Relaxed structures: Mg on CdZnTe2(110)

The contact is strained to fit the semiconductor's face, in one or more orientations, and the learned potential PET-MAD chose the terminations. DFT then relaxed each cell, with the semiconductor's middle held.

A periodic cell with two interfaces (Cd23Mg71Te53Zn21), relaxed in r2SCAN:
168
Lattice="0 6.3763 0 -17.8711 0 0 -0.0587 -1.0493 43.0823" pbc="T T T"
Zn -13.403 0 1.117
Zn -8.936 0 1.117
Zn -4.468 0 1.117
Zn 0 0 1.117
Te -15.637 1.464 1.117
Te -11.169 1.464 1.117
Te -6.702 1.464 1.117
Te -2.234 1.464 1.117
Cd -15.637 3.188 3.351
Cd -11.169 3.188 3.351
Cd -6.702 3.188 3.351
Cd -2.234 3.188 3.351
Te -17.871 4.912 3.351
Te -13.403 4.912 3.351
Te -8.935 4.912 3.351
Te -4.468 4.912 3.351
Zn -17.871 0 5.585
Zn -13.403 0 5.585
Zn -8.935 0 5.585
Zn -4.468 0 5.585
Te -15.637 1.464 5.585
Te -11.169 1.464 5.585
Te -6.702 1.464 5.585
Te -2.234 1.464 5.585
Cd -6.723 3.252 7.749
Te -4.434 4.874 7.749
Cd -2.171 3.188 7.81
Te -17.827 4.92 7.819
Te -8.999 4.889 7.766
Cd -15.606 3.156 7.868
Cd -11.236 3.155 7.851
Te -13.416 4.943 7.857
Zn -9.052 0.019 9.949
Zn -4.467 -0.016 9.937
Te -6.737 1.386 9.855
Te -2.218 1.425 10
Zn -17.808 0.001 10.061
Zn -13.389 0.008 10.128
Te -15.61 1.518 10.184
Te -11.205 1.545 10.164
Mg -6.717 3.186 11.86
Cd -2.243 3.229 12.143
Te -8.931 4.921 12.168
Te -4.554 4.931 12.155
Te -17.836 4.897 12.274
Mg -15.63 3.165 12.469
Te -13.362 4.967 12.455
Cd -11.172 2.852 12.924
Mg -10.874 0.012 13.64
Mg -6.62 5.578 14.066
Te -7.119 1.946 14.314
Te -2.382 1.708 14.53
Mg -0.205 -0.151 14.835
Te -15.939 1.746 14.909
Mg -13.73 -0.062 15.084
Mg -3.208 5.398 15.709
Mg -11.453 2.381 15.804
Mg -4.804 2.287 15.87
Mg -0.47 3.347 15.998
Mg -8.624 4.012 16.282
Cd -11.256 5.442 16.277
Mg -8.755 0.757 16.423
Zn -5.75 4.832 16.457
Mg -12.838 0.794 18.19
Mg -12.966 3.95 18.159
Mg -1.267 5.378 18.231
Mg -6.857 2.53 18.306
Mg -4.2 0.566 18.393
Mg -4.087 3.819 18.451
Mg -7.042 5.713 18.512
Mg -16.317 0.694 18.621
Mg -1.349 2.142 18.636
Mg -10.094 2.404 18.655
Mg -16.354 3.872 18.65
Mg -10.12 5.557 18.886
Mg -14.306 2.342 20.549
Mg -14.285 5.525 20.582
Mg -8.207 0.837 20.733
Mg -8.186 3.962 20.73
Mg -5.346 2.206 20.899
Mg -2.535 0.639 21.019
Mg -2.472 3.845 21.032
Mg -5.322 5.389 20.972
Mg -11.465 0.781 21.098
Mg -11.477 3.921 21.132
Mg -17.58 5.497 21.127
Mg -17.531 2.3 21.22
Mg -9.43 2.332 23.041
Mg -15.57 0.714 23.061
Mg -15.558 3.933 23.091
Mg -9.437 5.544 23.066
Mg -6.593 0.656 23.425
Mg -12.813 2.318 23.411
Mg -3.788 2.286 23.532
Mg -6.642 3.858 23.466
Mg -12.807 5.531 23.459
Mg -3.748 5.495 23.619
Mg -0.882 0.677 23.689
Mg -0.865 3.916 23.726
Mg -10.816 3.909 25.21
Mg -10.782 0.763 25.356
Mg -16.758 2.312 25.553
Mg -16.749 5.554 25.624
Mg -13.939 0.74 25.825
Mg -7.871 2.252 25.854
Mg -13.978 3.93 25.949
Mg -2.108 2.25 26
Mg -7.91 5.512 25.964
Mg -4.926 3.897 26.115
Mg -4.972 0.768 26.197
Mg -2.18 5.435 26.184
Mg -11.478 5.57 27.741
Mg -0.153 3.873 27.89
Mg -0.492 0.723 28.1
Mg -11.158 2.192 28.064
Mg -15.477 1.962 28.229
Te -8.849 3.943 28.388
Mg -6.171 2.678 28.68
Mg -3.07 3.043 28.718
Te -13.378 3.783 28.852
Mg -4.507 5.17 30.432
Te -2.372 0.732 30.48
Te -6.644 0.643 30.581
Te -11.175 0.684 30.585
Mg -0.244 5.168 30.62
Te -15.847 0.581 30.67
Mg -8.911 5.455 30.791
Mg -13.493 5.546 30.986
Cd -6.647 2.121 32.993
Cd -2.338 2.125 32.965
Cd -15.746 2.175 33.003
Cd -11.182 2.194 33.04
Te -4.504 3.932 33.032
Te -8.921 3.853 33.078
Te -0.109 3.869 33.092
Te -13.462 3.843 33.168
Te -15.706 0.435 35.246
Te -11.214 0.422 35.245
Te -2.304 0.439 35.24
Te -6.749 0.429 35.253
Zn -8.972 5.335 35.281
Zn -4.522 5.327 35.275
Zn -13.469 5.363 35.322
Zn -0.078 5.353 35.29
Cd -15.696 2.139 37.498
Cd -11.228 2.139 37.498
Cd -6.76 2.139 37.498
Cd -2.293 2.139 37.498
Te -13.462 3.862 37.498
Te -8.994 3.862 37.498
Te -4.526 3.862 37.498
Te -0.059 3.862 37.498
Te -15.696 0.415 39.732
Te -11.228 0.415 39.732
Te -6.76 0.415 39.732
Te -2.293 0.415 39.732
Zn -13.462 5.327 39.732
Zn -8.994 5.327 39.732
Zn -4.526 5.327 39.732
Zn -0.059 5.327 39.732
Cd -15.696 2.139 41.965
Cd -11.228 2.139 41.965
Cd -6.76 2.139 41.965
Cd -2.293 2.139 41.965
Te -13.462 3.862 41.965
Te -8.994 3.862 41.965
Te -4.526 3.862 41.965
Te -0.059 3.862 41.965

A periodic cell with two interfaces (Cd24Mg62Te53Zn21), relaxed in r2SCAN:
160
Lattice="0 6.3763 0 -17.8711 0 0 -0.2218 1.3793 40.9619" pbc="T T T"
Te -15.637 1.464 1.117
Te -11.169 1.464 1.117
Te -6.702 1.464 1.117
Te -2.234 1.464 1.117
Zn -17.871 6.376 1.117
Zn -13.403 6.376 1.117
Zn -8.935 6.376 1.117
Zn -4.468 6.376 1.117
Cd -15.637 3.188 3.351
Cd -11.169 3.188 3.351
Cd -6.702 3.188 3.351
Cd -2.234 3.188 3.351
Te -17.871 4.912 3.351
Te -13.403 4.912 3.351
Te -8.935 4.912 3.351
Te -4.468 4.912 3.351
Te -15.637 1.464 5.585
Te -11.169 1.464 5.585
Te -6.702 1.464 5.585
Te -2.234 1.464 5.585
Zn -17.871 6.376 5.585
Zn -13.403 6.376 5.585
Zn -8.935 6.376 5.585
Zn -4.468 6.376 5.585
Cd -15.673 3.196 7.812
Cd -11.139 3.186 7.818
Te -17.896 4.918 7.828
Te -13.403 4.878 7.751
Te -8.908 4.894 7.797
Te -4.457 4.9 7.785
Cd -6.681 3.156 7.854
Cd -2.234 3.155 7.855
Zn -13.39 6.407 9.909
Te -15.667 1.439 10.016
Te -11.126 1.426 10.017
Zn -8.885 6.322 10.04
Zn -4.452 6.363 10.005
Te -6.685 1.446 10.103
Te -2.242 1.5 10.145
Zn -0.054 6.367 10.077
Te -13.396 4.849 12.03
Cd -15.745 3.306 12.103
Te -4.467 4.736 12.11
Cd -11.101 3.208 12.2
Te -8.837 4.854 12.265
Mg -6.693 3.076 12.373
Mg -2.172 3.199 12.403
Te -17.928 5.034 12.387
Mg -13.62 6.47 14.242
Mg -4.437 6.244 14.412
Te -11.155 1.498 14.518
Te -15.608 1.994 14.634
Te -6.639 1.642 14.792
Te -2.255 1.702 14.768
Mg -8.849 6.16 14.802
Mg -17.78 6.471 14.963
Mg -14.39 4.046 16.314
Mg -11.695 5.708 16.457
Zn -3.924 5.134 16.819
Mg -4.378 1.721 16.924
Mg -6.544 5.716 17.026
Mg -11.46 2.606 17.113
Mg -14.77 0.586 17.205
Cd -9.119 4.456 17.178
Cd -1.919 3.373 17.525
Mg -17.213 4.874 17.481
Mg -7.461 2.22 18.505
Mg -17.727 1.424 18.741
Mg -2.265 5.948 18.852
Mg -10.016 6.719 18.851
Mg -4.814 3.879 19.027
Mg -15.247 3.077 19.135
Mg -12.734 4.796 19.061
Mg -12.709 1.491 19.718
Mg -5.118 6.933 19.722
Mg -10.121 3.318 19.819
Mg -7.62 5.094 19.879
Mg -15.467 6.074 20.056
Mg -2.571 2.274 20.224
Mg -0.116 4.15 20.312
Mg -8.536 1.172 21.515
Mg -5.976 2.934 21.58
Mg -11.092 5.719 21.552
Mg -13.689 3.789 21.719
Mg -3.411 4.85 21.651
Mg -16.283 2.065 21.849
Mg -0.877 6.674 21.852
Mg -8.75 4.179 22.636
Mg -13.71 6.933 22.567
Mg -11.18 2.267 22.722
Mg -6.234 5.935 22.698
Mg -3.643 1.349 22.91
Mg -16.312 5.067 22.873
Mg -1.122 3.259 23.045
Mg -7.251 2.069 24.182
Mg -12.173 4.754 24.225
Mg -4.716 3.795 24.365
Mg -14.632 2.865 24.537
Mg -9.578 6.462 24.508
Mg -17.404 1.153 24.577
Mg -2.299 5.579 24.611
Mg -14.83 6.148 25.302
Mg -9.913 3.149 25.472
Mg -5.015 6.908 25.517
Mg -12.23 1.147 25.577
Mg -2.315 2.306 25.742
Mg -17.206 4.024 25.751
Mg -7.305 4.722 25.9
Te -0.704 6.232 26.853
Mg -7.796 1.169 27.03
Mg -13.227 4.512 27.086
Mg -4.372 4.68 27.317
Mg -10.307 5.775 27.431
Mg -13.582 1.179 28.358
Te -11.208 3.047 28.389
Te -15.725 3.147 28.414
Mg -4.638 1.283 28.538
Te -6.664 3.29 28.506
Te -2.43 3.063 28.671
Mg -17.948 1.573 28.925
Te -9.164 6.447 30.711
Cd -15.757 4.56 30.888
Cd -11.277 4.594 30.884
Te -13.564 6.314 30.917
Cd -7.075 4.64 31.003
Cd -2.484 4.682 31.047
Te -4.749 6.3 31.002
Te -18.027 6.257 31.094
Zn -9.187 1.304 33.069
Te -6.964 2.834 33.15
Te -15.823 2.857 33.137
Te -11.374 2.86 33.115
Zn -13.594 1.386 33.151
Zn -4.711 1.421 33.183
Zn -0.183 1.424 33.221
Te -2.446 2.838 33.163
Cd -15.859 4.567 35.377
Cd -11.391 4.567 35.377
Cd -6.923 4.567 35.377
Cd -2.456 4.567 35.377
Te -13.625 6.291 35.377
Te -9.157 6.291 35.377
Te -4.69 6.291 35.377
Te -0.222 6.291 35.377
Zn -13.625 1.379 37.611
Zn -9.157 1.379 37.611
Zn -4.69 1.379 37.611
Zn -0.222 1.379 37.611
Te -15.859 2.844 37.611
Te -11.391 2.844 37.611
Te -6.923 2.844 37.611
Te -2.456 2.844 37.611
Cd -15.859 4.567 39.845
Cd -11.391 4.567 39.845
Cd -6.923 4.567 39.845
Cd -2.456 4.567 39.845
Te -13.625 6.291 39.845
Te -9.157 6.291 39.845
Te -4.69 6.291 39.845
Te -0.222 6.291 39.845

A periodic cell with two interfaces (Cd21Mg69Te50Zn20), relaxed in r2SCAN:
160
Lattice="4.4678 6.3763 0 -13.4033 6.3763 0 4.8374 -1.6328 41.0506" pbc="T T T"
Te -2.234 1.464 1.117
Zn -8.935 6.376 1.117
Zn -4.468 6.376 1.117
Zn 0 6.376 1.117
Zn 4.468 6.376 1.117
Te -11.169 7.841 1.117
Te -6.702 7.841 1.117
Te -2.234 7.841 1.117
Cd -2.234 3.188 3.351
Cd 2.234 3.188 3.351
Te -8.935 4.912 3.351
Te -4.468 4.912 3.351
Te 0 4.912 3.351
Cd -6.702 9.564 3.351
Cd -2.234 9.565 3.351
Te -8.935 11.288 3.351
Te -2.234 1.465 5.585
Zn -8.936 6.376 5.585
Zn -4.468 6.376 5.585
Zn 0 6.376 5.585
Zn 4.468 6.376 5.585
Te -11.169 7.841 5.585
Te -6.702 7.841 5.585
Te -2.234 7.841 5.585
Cd -2.224 3.173 7.823
Te -8.927 4.895 7.779
Te -4.479 4.861 7.759
Te 0.005 4.879 7.756
Te 4.458 4.91 7.793
Cd -6.712 9.582 7.795
Cd 2.243 3.141 7.886
Cd -2.254 9.497 7.915
Zn -4.385 6.417 9.869
Zn -0.055 6.356 9.947
Te -2.271 1.428 10.019
Zn -8.949 6.391 9.969
Zn 4.473 6.395 10.002
Te -6.675 7.823 9.996
Te 2.239 1.499 10.19
Te -2.215 7.887 10.287
Te 0.021 4.682 12.033
Mg -6.717 9.7 12.029
Te -8.843 4.798 12.099
Te 4.39 4.831 12.159
Te -4.323 5.018 12.221
Mg -2.223 3.059 12.258
Mg 2.204 3.016 12.716
Mg -2.75 7.201 13.257
Mg -6.656 5.269 13.848
Mg -9.683 6.849 13.873
Mg -4.9 2.788 14.252
Mg 0.01 6.208 14.349
Te -7.007 8.026 14.258
Mg 0.613 0.044 14.37
Cd -1.969 1.469 14.55
Mg 2.271 2 16.135
Mg -4.283 4.996 16.312
Mg -5.006 8.138 16.31
Mg -5.865 11.457 16.345
Mg 1.815 5.114 16.409
Mg -1.198 4.044 16.518
Mg -2.073 7.214 16.496
Mg -7.247 4.007 16.626
Mg 4.644 4.125 16.778
Mg -8.137 7.216 16.808
Mg 0.897 8.269 16.763
Mg -0.561 0.934 17.009
Mg -5.902 6.22 18.718
Mg -6.64 9.415 18.721
Mg 1.612 -0.133 18.819
Mg 0.805 3.122 18.802
Mg 0.021 6.223 18.84
Mg -5.234 3.079 18.867
Mg -2.925 5.288 19.118
Mg -3.673 8.467 19.122
Mg 3.764 2.138 19.165
Mg -8.871 5.266 19.172
Mg 3.027 5.354 19.309
Mg -2.183 2.186 19.404
Mg -6.763 4.289 21.244
Mg -7.486 7.448 21.209
Mg 0.006 1.077 21.263
Mg 5.22 4.228 21.253
Mg -0.788 4.344 21.296
Mg -1.543 7.5 21.266
Mg -4.524 6.533 21.609
Mg 2.954 0.157 21.684
Mg 2.165 3.349 21.736
Mg 1.409 6.595 21.738
Mg -5.226 9.714 21.659
Mg -3.858 3.425 21.764
Mg -1.63 2.434 23.57
Mg 4.339 2.242 23.713
Mg -8.292 5.522 23.701
Mg 3.612 5.487 23.659
Mg -2.395 5.609 23.74
Mg -2.993 8.694 23.727
Mg -6.044 7.811 24.029
Mg 1.302 1.37 24.154
Mg 6.515 4.573 24.215
Mg -5.401 4.671 24.182
Mg 0.651 4.763 24.234
Mg -0.065 7.85 24.221
Mg -4.571 9.923 25.944
Mg 3.487 0.304 26.046
Mg -3.207 3.622 26.011
Mg 2.539 7.091 26.038
Mg 3.177 3.681 26.19
Mg -4.029 6.781 26.211
Te 0.312 2.999 26.5
Mg -7.516 8.779 26.565
Mg -1.668 9.087 26.747
Te -1.967 6.524 28.443
Te -6.289 6.755 28.406
Mg 4.929 4.604 28.613
Mg -8.307 4.742 28.648
Te 2.705 -0.104 28.689
Mg -4.283 4.699 28.667
Mg 0.235 4.781 28.704
Te 2.602 6.241 28.682
Cd -1.896 1.553 30.986
Cd 2.622 1.58 30.962
Te 0.338 3.259 31.045
Cd -1.889 7.898 30.961
Cd -6.276 8.004 30.97
Te -4.126 3.28 31.064
Te 4.851 3.277 31.092
Te -4.031 9.704 31.074
Te 2.603 -0.145 33.215
Te -6.313 6.248 33.196
Te -1.864 6.205 33.214
Te 2.59 6.207 33.222
Zn 0.361 4.737 33.251
Zn -8.552 4.788 33.275
Zn -4.106 4.76 33.268
Zn 4.844 4.767 33.268
Cd -1.864 1.555 35.466
Cd 2.604 1.555 35.466
Te -4.098 3.279 35.466
Te 0.37 3.279 35.466
Te 4.837 3.279 35.466
Cd -6.332 7.932 35.466
Cd -1.864 7.932 35.466
Te -4.098 9.655 35.466
Te 2.604 -0.168 37.7
Zn -8.566 4.743 37.7
Zn -4.098 4.743 37.7
Zn 0.37 4.743 37.7
Zn 4.837 4.743 37.7
Te -6.332 6.208 37.7
Te -1.864 6.208 37.7
Te 2.604 6.208 37.7
Cd -1.864 1.555 39.934
Cd 2.604 1.555 39.934
Te -4.098 3.279 39.934
Te 0.37 3.279 39.934
Te 4.837 3.279 39.934
Cd -6.332 7.932 39.934
Cd -1.864 7.932 39.934
Te -4.098 9.655 39.934

A periodic cell with two interfaces (Cd27Mg70Te59Zn24), relaxed in r2SCAN:
180
Lattice="0 6.3763 0 -17.8711 0 0 6.3051 1.9063 45.5402" pbc="T T T"
Te -15.637 1.464 1.117
Te -11.169 1.464 1.117
Te -6.702 1.464 1.117
Te -2.234 1.464 1.117
Zn -13.403 6.376 1.117
Zn -8.935 6.376 1.117
Zn -4.468 6.376 1.117
Zn 0 6.376 1.117
Cd -15.637 3.188 3.351
Cd -11.169 3.188 3.351
Cd -6.702 3.188 3.351
Cd -2.234 3.188 3.351
Te -13.403 4.912 3.351
Te -8.935 4.912 3.351
Te -4.468 4.912 3.351
Te 0 4.912 3.351
Te -15.637 1.464 5.585
Te -11.169 1.464 5.585
Te -6.702 1.464 5.585
Te -2.234 1.464 5.585
Zn -13.403 6.376 5.585
Zn -8.935 6.376 5.585
Zn -4.468 6.376 5.585
Zn 0 6.376 5.585
Cd -6.665 3.343 7.682
Te -13.4 4.81 7.731
Te -9.013 4.85 7.696
Te -4.383 4.94 7.84
Cd -11.229 3.028 7.905
Cd -15.673 3.139 7.857
Cd -2.174 3.118 7.918
Te 0.01 4.937 7.912
Zn -9.094 6.434 9.777
Te -6.712 1.505 9.94
Zn -13.258 6.08 10.04
Te -15.46 1.37 10.074
Zn -4.325 6.427 10.062
Te -11.258 1.474 10.242
Zn -0.019 6.459 10.156
Te -2.204 1.624 10.325
Cd -13.643 3.597 11.604
Te -9.16 4.721 11.819
Mg -6.772 3.299 12.112
Te -4.633 5.104 12.362
Mg -7.104 6.441 12.383
Cd 1.507 2.601 12.715
Te 0.037 5.762 12.836
Mg -11.553 5.458 13.111
Cd -1.38 1.958 13.349
Mg -15.113 5.484 13.332
Te -13.242 1.233 13.611
Te -7.092 1.831 14.485
Mg -4.375 0.721 14.576
Mg 0.3 3.692 15.085
Te -10.545 4.66 15.69
Cd -2.539 2.78 15.859
Te -14.677 4.439 16.019
Mg -1.76 5.958 15.959
Mg -9.552 0.958 16.238
Mg -13.754 1.702 16.272
Mg -7.91 3.86 16.462
Te -5.182 5.084 16.542
Te 0.912 1.096 16.585
Mg -3.809 1.129 18.146
Mg -12.545 4.263 18.117
Mg -0.952 2.297 18.375
Mg 2.035 3.246 18.378
Mg -6.891 6.526 18.407
Mg -3.149 4.358 18.57
Mg -9.676 5.362 18.568
Mg -0.186 5.481 18.636
Mg -11.949 1.145 18.667
Mg -14.952 6.415 18.668
Mg -6.107 3.207 18.849
Mg -9.054 2.229 18.857
Mg -13.954 2.477 20.655
Mg -2.043 6.721 20.695
Mg 0.907 1.413 20.752
Mg -10.958 3.486 20.779
Mg -4.993 5.616 20.808
Mg -7.937 4.544 20.911
Mg 1.694 4.694 21.034
Mg -13.135 5.685 21.032
Mg -4.214 2.514 21.067
Mg -1.284 3.628 21.079
Mg -10.147 6.727 21.199
Mg -7.208 1.4 21.251
Mg -12.102 1.621 23.091
Mg -3.119 4.893 23.14
Mg -0.181 6.001 23.147
Mg 2.789 7.042 23.078
Mg -6.034 3.768 23.245
Mg -9.12 2.673 23.252
Mg -2.377 1.797 23.443
Mg 0.562 2.874 23.418
Mg -14.311 3.874 23.423
Mg -11.236 4.859 23.486
Mg -5.326 7.03 23.544
Mg -8.287 5.908 23.642
Mg -13.165 6.058 25.317
Mg -1.223 4.165 25.472
Mg -7.206 1.945 25.567
Mg -4.126 3.076 25.614
Mg 1.672 5.298 25.564
Mg -10.217 7.214 25.68
Mg 2.265 2.149 25.835
Mg -12.493 2.951 25.82
Mg -3.461 6.359 25.823
Mg -9.498 4.112 26.02
Mg -0.657 7.458 25.976
Mg -6.49 5.166 26.088
Cd -13.92 7.239 27.736
Cd -5.394 7.331 27.742
Mg 3.557 4.35 27.772
Mg 0.407 3.508 28.022
Mg -11.457 5.624 28.013
Mg -2.069 5.246 28.247
Mg -8.472 7.319 28.257
Mg -2.427 1.979 28.427
Mg 1.111 6.633 28.383
Te -4.718 3.844 28.47
Te -9.441 3.687 28.936
Mg -11.95 2.373 29.064
Cd 2.619 2.617 29.701
Mg -0.309 4.906 30.813
Mg 4.097 5.03 30.837
Te -7.11 6.897 30.92
Mg -4.871 5.223 30.965
Te -2.537 6.789 30.99
Te -11.575 6.8 31.207
Mg -9.282 5.215 31.271
Te 1.858 6.661 31.332
Te -4.852 3.403 33.107
Zn -7.099 1.932 33.21
Zn -2.614 1.909 33.245
Te -0.396 3.39 33.172
Te 4.075 3.42 33.22
Te -9.341 3.372 33.311
Zn -11.604 1.924 33.409
Zn 1.839 1.958 33.419
Cd -4.864 5.06 35.408
Cd -0.417 5.109 35.423
Cd -9.298 5.118 35.524
Cd 4.069 5.105 35.479
Te -7.066 6.836 35.455
Te -2.652 6.828 35.472
Te -11.56 6.807 35.583
Te 1.827 6.818 35.576
Zn -7.078 1.902 37.712
Zn -2.634 1.91 37.719
Te -9.315 3.369 37.734
Te -4.86 3.389 37.693
Te -0.412 3.397 37.693
Te 4.064 3.383 37.723
Zn -11.569 1.935 37.761
Zn 1.82 1.937 37.763
Cd -9.332 5.094 39.955
Cd -4.864 5.094 39.955
Cd -0.396 5.094 39.955
Cd 4.071 5.094 39.955
Te -11.566 6.818 39.955
Te -7.098 6.818 39.955
Te -2.63 6.818 39.955
Te 1.837 6.818 39.955
Zn -11.566 1.906 42.189
Zn -7.098 1.906 42.189
Zn -2.63 1.906 42.189
Zn 1.837 1.906 42.189
Te -9.332 3.371 42.189
Te -4.864 3.371 42.189
Te -0.396 3.371 42.189
Te 4.071 3.371 42.189
Cd -9.332 5.094 44.423
Cd -4.864 5.094 44.423
Cd -0.396 5.094 44.423
Cd 4.071 5.094 44.423
Te -11.566 6.818 44.423
Te -7.098 6.818 44.423
Te -2.63 6.818 44.423
Te 1.837 6.818 44.423
